Relaxed structures: WSTe on BiTeCl

In the stack, the two sheets are strained by up to about 3% to share a cell.

The stack (Bi4Cl4S7Te11W7), relaxed in r2SCAN+rVV10:
33
Lattice="8.6813 0 0 -4.3406 7.5182 0 0 0 24.3165" pbc="T T F"
Te 2.169 1.253 7.046
Te 6.511 1.251 7.046
Te 0 5.013 7.046
Te 4.341 5.013 7.046
Bi -2.171 3.762 8.76
Bi 2.169 3.758 8.76
Bi 0.002 7.517 8.761
Bi 4.34 7.517 8.756
Cl 0.006 2.516 10.343
Cl 4.343 2.506 10.359
Cl -2.17 6.253 10.353
Cl 2.16 6.267 10.356
Te 5.271 0.884 13.911
Te -0.313 1.954 13.929
Te 2.787 3.036 13.914
Te 5.892 4.107 13.91
Te 0.309 5.181 13.907
Te 3.418 6.256 13.918
Te -2.172 7.337 13.921
W 3.412 1.246 15.844
W 6.507 2.318 15.845
W 0.93 3.395 15.843
W 4.032 4.465 15.843
W -1.549 5.54 15.84
W 1.551 6.613 15.84
W 0.311 0.168 15.852
S 5.27 0.885 17.34
S -0.311 1.963 17.343
S 2.79 3.035 17.341
S 5.893 4.109 17.34
S 0.309 5.183 17.339
S 3.408 6.253 17.343
S -2.166 7.33 17.343
